Relaxed surfaces of Li2PdIn (F-43m)

Miller indices refer to the conventional cell with roughly a = 6.3 Å. A slab's termination, or an adsorbate's site, needn't be the most stable one. Unless it was free, the lattice is the bulk crystal's, which may come from another functional.

A (111) slab (4 In, 8 Li and 4 Pd atoms), relaxed in PBEsol with the first 6 atoms held:
16
Lattice="4.4626 0 0 -2.2313 3.8647 0 0 0 28.0039" pbc="T T F"
In 2.231 1.288 11.725
Pd 0 0 12.636
Li 0 2.576 13.546
Li 2.231 1.288 14.457
In 0 0 15.368
Pd 0 2.576 16.279
Li 0 0 7.207
In 0 2.576 8.253
Pd 2.231 1.288 8.967
Li 0 0 9.965
Li 0 2.576 10.954
Li 2.231 1.288 17.111
Li 0 0 18.088
In 0 2.576 19.07
Pd 2.231 1.288 19.648
Li 0 0 20.761

A (110) slab (7 In, 14 Li and 7 Pd atoms), relaxed in PBEsol:
28
Lattice="4.4626 0 0 0 6.3111 0 0 0 27.7278" pbc="T T F"
Li 2.231 1.715 7.085
In 2.231 4.657 7.103
Li 0 6.248 7.186
Pd 0 3.261 7.434
Pd 2.231 6.3 9.285
In 0 1.528 9.444
Li 2.231 3.126 9.412
Li 0 4.745 9.505
Li 2.231 1.553 11.618
In 2.231 4.75 11.601
Pd 0 3.148 11.652
Li 0 6.305 11.675
In 0 1.569 13.864
Li 2.231 3.174 13.864
Li 0 4.729 13.864
Pd 2.231 6.301 13.864
Li 2.231 1.553 16.11
Pd 0 3.148 16.076
In 2.231 4.75 16.127
Li 0 6.305 16.053
Li 0 4.745 18.223
In 0 1.528 18.283
Li 2.231 3.126 18.316
Pd 2.231 6.3 18.443
Pd 0 3.261 20.294
Li 0 6.248 20.541
Li 2.231 1.715 20.642
In 2.231 4.657 20.625

A (331) slab (8 In, 16 Li and 8 Pd atoms), relaxed in PBEsol with the first 12 atoms held:
32
Lattice="4.4626 0 0 2.2313 9.726 0 0 0 25.5609" pbc="T T F"
Pd 4.463 4.095 10.79
Li 2.231 2.559 11.152
Li 4.463 1.024 11.514
In 4.463 9.214 11.876
Pd 2.231 7.678 12.238
Li 4.463 6.143 12.599
Li 2.231 4.607 12.961
In 4.463 3.071 13.323
Pd 2.231 1.536 13.685
Li 0 0 14.047
Li 4.463 8.19 14.409
In 2.231 6.655 14.771
Li 4.463 0.065 7.158
In 4.463 8.156 7.57
Pd 2.231 6.845 8.12
Li 4.463 5.255 8.212
Li 2.231 3.543 8.506
In 4.463 2.057 9.03
Pd 2.231 0.551 9.277
Li 2.231 8.759 9.786
Li 4.463 7.144 10.143
In 2.231 5.597 10.455
Pd 4.463 5.156 15.196
Li 2.231 3.62 15.408
Li 4.463 2.045 15.846
In 2.231 0.492 16.296
Pd 2.231 8.753 16.396
Li 4.463 7.353 17.008
Li 2.231 5.664 17.361
Pd 2.231 2.704 17.736
In 4.463 4.098 17.723
Li 4.463 1.02 18.356

A (221) slab (10 In, 20 Li and 10 Pd atoms), relaxed in PBEsol with the first 16 atoms held:
40
Lattice="4.4626 0 0 0 13.3878 0 0 0 25.3844" pbc="T T F"
Li 2.231 2.975 10.851
In 0 9.669 10.851
Li 0 1.488 11.377
Pd 2.231 8.181 11.377
In 2.231 0 11.903
Li 0 6.694 11.903
Li 2.231 5.206 12.429
Pd 0 11.9 12.429
In 0 3.719 12.955
Li 2.231 10.413 12.955
Pd 2.231 2.231 13.481
Li 0 8.925 13.481
Li 0 0.744 14.007
In 2.231 7.438 14.007
Pd 0 5.95 14.533
Li 2.231 12.644 14.533
Li 0 0.08 7.144
In 2.231 11.905 7.714
Li 2.231 3.77 8.141
Pd 0 10.657 8.393
Li 2.231 9.071 8.704
In 0 2.248 8.806
Pd 2.231 0.795 9.213
Li 0 7.389 9.208
In 2.231 5.952 9.855
Li 0 12.708 9.879
Pd 0 4.498 10.258
Li 2.231 11.165 10.378
Li 2.231 4.485 14.964
In 0 11.123 15.153
Pd 2.231 9.682 15.411
Li 0 2.954 15.568
Li 0 8.35 16.138
In 2.231 1.47 16.205
Pd 0 0.061 16.422
Li 2.231 6.76 16.689
In 0 5.223 17.179
Li 2.231 11.872 17.172
Pd 2.231 3.834 17.384
Li 0 2.261 18.185
